Relaxed crystal structures

Ca2PbO4 (Pbam), relaxed in r2SCAN:
{"group": "Pbam", "cell": {"a": 5.833, "b": 9.778, "c": 3.388}, "sites": [["Pb", "2a", 0, 0, 0], ["Ca", "4h", 0.0724, 0.3184, 0.5], ["O", "4h", 0.2396, 0.048, 0.5], ["O", "4g", 0.36, 0.2994, 0]]}

K2CaPbO4 (C2/m), relaxed in r2SCAN:
{"group": "C2/m", "cell": {"a": 12.463, "b": 3.449, "c": 5.923, "beta": 99.8}, "sites": [["Pb", "2a", 0, 0, 0], ["Ca", "2d", 0, 0.5, 0.5], ["K", "4i", 0.7521, 0, 0.2541], ["O", "4i", 0.0953, 0, 0.3414], ["O", "4i", 0.5978, 0, 0.8812]]}

Rb2CaPbO4 (C2/m), relaxed in r2SCAN:
{"group": "C2/m", "cell": {"a": 13.05, "b": 3.486, "c": 5.989, "beta": 99.48}, "sites": [["Pb", "2a", 0, 0, 0], ["Ca", "2d", 0, 0.5, 0.5], ["Rb", "4i", 0.7527, 0, 0.2542], ["O", "4i", 0.0895, 0, 0.3382], ["O", "4i", 0.5925, 0, 0.8802]]}

K2Pb2O3 (I213), relaxed in r2SCAN:
{"group": "I2_13", "cell": {"a": 8.449}, "sites": [["Pb", "8a", 0.9932, 0.9932, 0.9932], ["K", "8a", 0.2259, 0.2259, 0.2259], ["O", "12b", 0.9641, 0, 0.25]]}

Na2CaPbO4 (C2/m), relaxed in r2SCAN:
{"group": "C2/m", "cell": {"a": 11.185, "b": 3.366, "c": 5.791, "beta": 100.56}, "sites": [["Pb", "2a", 0, 0, 0], ["Ca", "2d", 0, 0.5, 0.5], ["Na", "4i", 0.7482, 0, 0.2512], ["O", "4i", 0.11, 0, 0.3478], ["O", "4i", 0.6113, 0, 0.885]]}

Na4Ca3Pb2O9 (C2/m), relaxed in r2SCAN:
{"group": "C2/m", "cell": {"a": 5.767, "b": 10.175, "c": 8.013, "beta": 89.41}, "sites": [["Ca", "2a", 0, 0, 0], ["Ca", "4g", 0, 0.3294, 0], ["Pb", "4i", 0.3273, 0, 0.3345], ["Na", "8j", 0.3358, 0.3316, 0.3393], ["O", "2c", 0, 0, 0.5], ["O", "4h", 0, 0.3571, 0.5], ["O", "4i", 0.6391, 0, 0.1641], ["O", "8j", 0.1749, 0.1557, 0.1698]]}

Na2CaPbO4 (P2/c), relaxed in r2SCAN:
{"group": "P2/c", "cell": {"a": 5.853, "b": 6.714, "c": 5.79, "beta": 109.49}, "sites": [["Pb", "2e", 0, 0.1306, 0.25], ["Ca", "2e", 0, 0.6237, 0.25], ["Na", "2f", 0.5, 0.378, 0.25], ["Na", "2f", 0.5, 0.8727, 0.25], ["O", "4g", 0.2166, 0.1101, -0.002], ["O", "4g", 0.2263, 0.6393, 0.9797]]}

CaPbLa2O6 (P21/c), relaxed in r2SCAN:
{"group": "P2_1/n", "cell": {"a": 5.824, "b": 6.089, "c": 8.47, "beta": 90}, "sites": [["Pb", "2c", 0.5, 0, 0.5], ["Ca", "2b", 0.5, 0, 0], ["La", "4e", 0.9821, 0.056, 0.2507], ["O", "4e", 0.1294, 0.4407, 0.2412], ["O", "4e", 0.7006, 0.3123, 0.0643], ["O", "4e", 0.6832, 0.2973, 0.4285]]}

Na2CaPbO4 (P2/c), relaxed in r2SCAN:
{"group": "P2/c", "cell": {"a": 6.524, "b": 6.545, "c": 5.868, "beta": 123.33}, "sites": [["Pb", "2e", 0, 0.8664, 0.25], ["Ca", "2f", 0.5, 0.3828, 0.25], ["Na", "2f", 0.5, 0.8757, 0.25], ["Na", "2e", 0, 0.3753, 0.25], ["O", "4g", 0.2179, 0.114, 0.2031], ["O", "4g", 0.744, 0.6371, 0.2215]]}

Na2CaPbO4 (P2/c), relaxed in PBE:
{"group": "P2/c", "cell": {"a": 5.954, "b": 6.793, "c": 5.862, "beta": 109.36}, "sites": [["Pb", "2e", 0, 0.1311, 0.25], ["Ca", "2e", 0, 0.6236, 0.25], ["Na", "2f", 0.5, 0.3778, 0.25], ["Na", "2f", 0.5, 0.8726, 0.25], ["O", "4g", 0.2159, 0.1111, -0.0025], ["O", "4g", 0.2247, 0.638, 0.9796]]}
